Relaxed structures from a DFT study of these cases:
- solid Mo(C4H7)(C5H5)(CO)2 (C4H7 has SMILES C=C([CH2-])C); molecular crystal, 4 formula units per primitive cell, hypothetical packing copied from the Cr analogue
- gaseous Mo(C4H7)(C5H5)(CO)2 (C4H7 has SMILES C=C([CH2-])C); 4 formula units per primitive cell, hypothetical packing copied from the Cr analogue

They can include metastable forms, forms that only their symmetry keeps from distorting, and reference structures, such as a clean host or a free molecule. Many lattices were held, and may come from another functional.

The crystal (Mo(C4H7)(C5H5)(CO)2), relaxed in rev-vdW-DF2 with the lattice free:
{"group": "P2_1/c", "cell": {"a": 7.657, "b": 9.321, "c": 14.681, "beta": 93.87}, "sites": [["C", "4e", 0.0014, 0.1976, 0.8939], ["C", "4e", 0.0163, 0.2207, 0.7987], ["C", "4e", 0.1199, 0.0853, 0.9226], ["C", "4e", 0.1438, 0.1231, 0.7685], ["C", "4e", 0.208, 0.0391, 0.8448], ["C", "4e", 0.2551, 0.0967, 0.4826], ["C", "4e", 0.3011, 0.0913, 0.1757], ["C", "4e", 0.3303, 0.5148, 0.8369], ["C", "4e", 0.3884, 0.0832, 0.2708], ["C", "4e", 0.4662, 0.6718, 0.201], ["C", "4e", 0.4943, 0.2223, 0.9588], ["H", "4e", 0.0561, 0.6998, 0.243], ["H", "4e", 0.0862, 0.7453, 0.0632], ["H", "4e", 0.1401, 0.0411, 0.9909], ["H", "4e", 0.1595, 0.0703, 0.1744], ["H", "4e", 0.1835, 0.1126, 0.6989], ["H", "4e", 0.2119, 0.5775, 0.8195], ["H", "4e", 0.3046, 0.5463, 0.3444], ["H", "4e", 0.3233, 0.1956, 0.1432], ["H", "4e", 0.3591, 0.0081, 0.1334], ["H", "4e", 0.3608, 0.6289, 0.1552], ["H", "4e", 0.4256, 0.5658, 0.8853], ["H", "4e", 0.4288, 0.7432, 0.7474], ["Mo", "4e", 0.2906, 0.224, 0.3812], ["O", "4e", 0.2265, 0.0233, 0.5454], ["O", "4e", 0.3846, 0.6863, 0.4924]]}

A free molecule (11 C, 12 H, 1 Mo and 2 O atoms), relaxed in rev-vdW-DF2:
26
pbc="F F F"
H 2.498 -2.581 0.11
H 2.376 -1.085 1.058
H 2.527 -1.015 -0.725
H 0.178 -1.679 2.114
H -1.147 -2.433 1.084
H -0.933 -2.333 -1.448
H 0.542 -1.509 -2.179
H -0.563 2.221 2.24
H -1.822 2.984 -0.036
H 1.828 1.173 1.559
H -0.194 2.394 -2.122
H 2.056 1.279 -1.133
O -2.829 -0.226 -2.272
O -3.168 -0.385 1.74
C -2.017 -0.091 -1.434
C -2.228 -0.19 1.063
C 2.073 -1.562 0.114
C -0.271 -1.783 1.122
C -0.067 -1.688 -1.288
C -0.181 2.106 1.229
C -0.848 2.505 0.027
C 1.082 1.56 0.869
C 0.014 2.197 -1.073
C 1.202 1.616 -0.55
C 0.575 -1.668 -0.017
Mo -0.684 0.196 -0.05

A free molecule (11 C, 12 H, 1 Mo and 2 O atoms), relaxed in rev-vdW-DF2:
26
pbc="F F F"
H 2.674 0.459 -2.397
H 2.513 -0.777 -1.133
H 2.608 0.959 -0.695
H 0.373 -1.73 -2.049
H -0.917 -0.584 -2.684
H -0.783 1.875 -2.063
H 0.601 2.445 -0.995
H 0.627 -2.6 1.2
H -1.726 -1.884 2.323
H 2.231 -0.419 1.177
H -1.583 0.725 2.982
H 0.859 1.643 2.271
O -2.832 2.248 -0.019
O -3.046 -1.668 -1.007
C -2.016 1.403 0.021
C -2.149 -1.031 -0.594
C 2.205 0.239 -1.422
C -0.096 -0.744 -1.983
C 0.032 1.599 -1.391
C 0.367 -1.607 1.557
C -0.871 -1.231 2.161
C 1.207 -0.453 1.535
C -0.796 0.144 2.508
C 0.489 0.631 2.122
C 0.709 0.359 -1.575
Mo -0.681 -0.001 0.151
